Relaxed structures: SrNiSi

Biaxial strain was applied to SrNiSi in the (001) plane. Positive strain is tensile. Indices refer to the conventional cell of the ordered crystal (P4/nmm). The atoms and the rest of the lattice relaxed, so that the only stress is the imposed one.

SrNiSi (P4/nmm), relaxed in MS-PBEl (VASP):
{"group": "P4/nmm", "origin": 2, "cell": {"a": 4.008, "c": 8.903}, "sites": [["Ni", "2a", 0.25, 0.75, 0], ["Si", "2c", 0.25, 0.25, 0.1237], ["Sr", "2c", 0.25, 0.25, 0.7049]]}

SrNiSi (P4/nmm), relaxed in HISS (our DFT code):
{"group": "P4/nmm", "origin": 2, "cell": {"a": 4.037, "c": 8.821}, "sites": [["Ni", "2a", 0.25, 0.75, 0], ["Si", "2c", 0.25, 0.25, 0.1127], ["Sr", "2c", 0.25, 0.25, 0.7079]]}

SrNiSi (P4/nmm), relaxed in rev-vdW-DF2 (CP2K):
{"group": "P4/nmm", "origin": 2, "cell": {"a": 4.007, "c": 8.557}, "sites": [["Ni", "2a", 0.25, 0.75, 0], ["Si", "2c", 0.25, 0.25, 0.1314], ["Sr", "2c", 0.25, 0.25, 0.697]]}

SrNiSi (P4/nmm), -1% biaxial strain in the (001) plane, relaxed in r2SCAN (our DFT code):
{"group": "P4/nmm", "origin": 2, "cell": {"a": 3.944, "c": 8.984}, "sites": [["Ni", "2a", 0.25, 0.75, 0], ["Si", "2c", 0.25, 0.25, 0.1249], ["Sr", "2c", 0.25, 0.25, 0.7022]]}

SrNiSi (P4/nmm), -1% biaxial strain in the (001) plane, relaxed in PBEsol (our DFT code):
{"group": "P4/nmm", "origin": 2, "cell": {"a": 3.926, "c": 8.664}, "sites": [["Ni", "2a", 0.25, 0.75, 0], ["Si", "2c", 0.25, 0.25, 0.1312], ["Sr", "2c", 0.25, 0.25, 0.6974]]}

SrNiSi (P4/nmm), -1% biaxial strain in the (001) plane, relaxed in HSE06 (our DFT code):
{"group": "P4/nmm", "origin": 2, "cell": {"a": 3.952, "c": 8.924}, "sites": [["Ni", "2a", 0.25, 0.75, 0], ["Si", "2c", 0.25, 0.25, 0.123], ["Sr", "2c", 0.25, 0.25, 0.7003]]}

SrNiSi (P4/nmm), -0.5% biaxial strain in the (001) plane, relaxed in r2SCAN (our DFT code):
{"group": "P4/nmm", "origin": 2, "cell": {"a": 3.964, "c": 8.939}, "sites": [["Ni", "2a", 0.25, 0.75, 0], ["Si", "2c", 0.25, 0.25, 0.1245], ["Sr", "2c", 0.25, 0.25, 0.7027]]}

SrNiSi (P4/nmm), -0.5% biaxial strain in the (001) plane, relaxed in PBEsol (our DFT code):
{"group": "P4/nmm", "origin": 2, "cell": {"a": 3.945, "c": 8.616}, "sites": [["Ni", "2a", 0.25, 0.75, 0], ["Si", "2c", 0.25, 0.25, 0.1307], ["Sr", "2c", 0.25, 0.25, 0.6979]]}

SrNiSi (P4/nmm), -0.5% biaxial strain in the (001) plane, relaxed in HSE06 (our DFT code):
{"group": "P4/nmm", "origin": 2, "cell": {"a": 3.972, "c": 8.891}, "sites": [["Ni", "2a", 0.25, 0.75, 0], ["Si", "2c", 0.25, 0.25, 0.1222], ["Sr", "2c", 0.25, 0.25, 0.7009]]}

SrNiSi (P4/nmm), +0.5% biaxial strain in the (001) plane, relaxed in r2SCAN (our DFT code):
{"group": "P4/nmm", "origin": 2, "cell": {"a": 4.004, "c": 8.855}, "sites": [["Ni", "2a", 0.25, 0.75, 0], ["Si", "2c", 0.25, 0.25, 0.1236], ["Sr", "2c", 0.25, 0.25, 0.7038]]}

SrNiSi (P4/nmm), +0.5% biaxial strain in the (001) plane, relaxed in PBEsol (our DFT code):
{"group": "P4/nmm", "origin": 2, "cell": {"a": 3.985, "c": 8.506}, "sites": [["Ni", "2a", 0.25, 0.75, 0], ["Si", "2c", 0.25, 0.25, 0.1301], ["Sr", "2c", 0.25, 0.25, 0.6986]]}

SrNiSi (P4/nmm), +0.5% biaxial strain in the (001) plane, relaxed in HSE06 (our DFT code):
{"group": "P4/nmm", "origin": 2, "cell": {"a": 4.011, "c": 8.832}, "sites": [["Ni", "2a", 0.25, 0.75, 0], ["Si", "2c", 0.25, 0.25, 0.1202], ["Sr", "2c", 0.25, 0.25, 0.7027]]}

SrNiSi (P4/nmm), +1% biaxial strain in the (001) plane, relaxed in r2SCAN (our DFT code):
{"group": "P4/nmm", "origin": 2, "cell": {"a": 4.023, "c": 8.81}, "sites": [["Ni", "2a", 0.25, 0.75, 0], ["Si", "2c", 0.25, 0.25, 0.1231], ["Sr", "2c", 0.25, 0.25, 0.7043]]}

SrNiSi (P4/nmm), +1% biaxial strain in the (001) plane, relaxed in PBEsol (our DFT code):
{"group": "P4/nmm", "origin": 2, "cell": {"a": 4.005, "c": 8.437}, "sites": [["Ni", "2a", 0.25, 0.75, 0], ["Si", "2c", 0.25, 0.25, 0.13], ["Sr", "2c", 0.25, 0.25, 0.6988]]}

SrNiSi (P4/nmm), +1% biaxial strain in the (001) plane, relaxed in MS-PBEl (VASP):
{"group": "P4/nmm", "origin": 2, "cell": {"a": 4.048, "c": 8.816}, "sites": [["Ni", "2a", 0.25, 0.75, 0], ["Si", "2c", 0.25, 0.25, 0.1227], ["Sr", "2c", 0.25, 0.25, 0.706]]}

SrNiSi (P4/nmm), +1% biaxial strain in the (001) plane, relaxed in HSE06 (our DFT code):
{"group": "P4/nmm", "origin": 2, "cell": {"a": 4.031, "c": 8.796}, "sites": [["Ni", "2a", 0.25, 0.75, 0], ["Si", "2c", 0.25, 0.25, 0.1191], ["Sr", "2c", 0.25, 0.25, 0.7036]]}

SrNiSi (P4/nmm), +1% biaxial strain in the (001) plane, relaxed in HISS (our DFT code):
{"group": "P4/nmm", "origin": 2, "cell": {"a": 4.08, "c": 8.736}, "sites": [["Ni", "2a", 0.25, 0.75, 0], ["Si", "2c", 0.25, 0.25, 0.1106], ["Sr", "2c", 0.25, 0.25, 0.7094]]}

SrNiSi (P4/nmm), +1% biaxial strain in the (001) plane, other dimensions held, relaxed in r2SCAN (our DFT code):
{"group": "P4/nmm", "origin": 2, "cell": {"a": 4.023, "c": 8.896}, "sites": [["Ni", "2a", 0.25, 0.75, 0], ["Si", "2c", 0.25, 0.25, 0.1219], ["Sr", "2c", 0.25, 0.25, 0.7062]]}

SrNiSi (P4/nmm), +1% biaxial strain in the (001) plane, other dimensions held, relaxed in PBEsol (our DFT code):
{"group": "P4/nmm", "origin": 2, "cell": {"a": 4.005, "c": 8.566}, "sites": [["Ni", "2a", 0.25, 0.75, 0], ["Si", "2c", 0.25, 0.25, 0.128], ["Sr", "2c", 0.25, 0.25, 0.7013]]}

SrNiSi (P4/nmm), +1% biaxial strain in the (001) plane, other dimensions held, relaxed in HSE06 (our DFT code):
{"group": "P4/nmm", "origin": 2, "cell": {"a": 4.031, "c": 8.858}, "sites": [["Ni", "2a", 0.25, 0.75, 0], ["Si", "2c", 0.25, 0.25, 0.1182], ["Sr", "2c", 0.25, 0.25, 0.705]]}
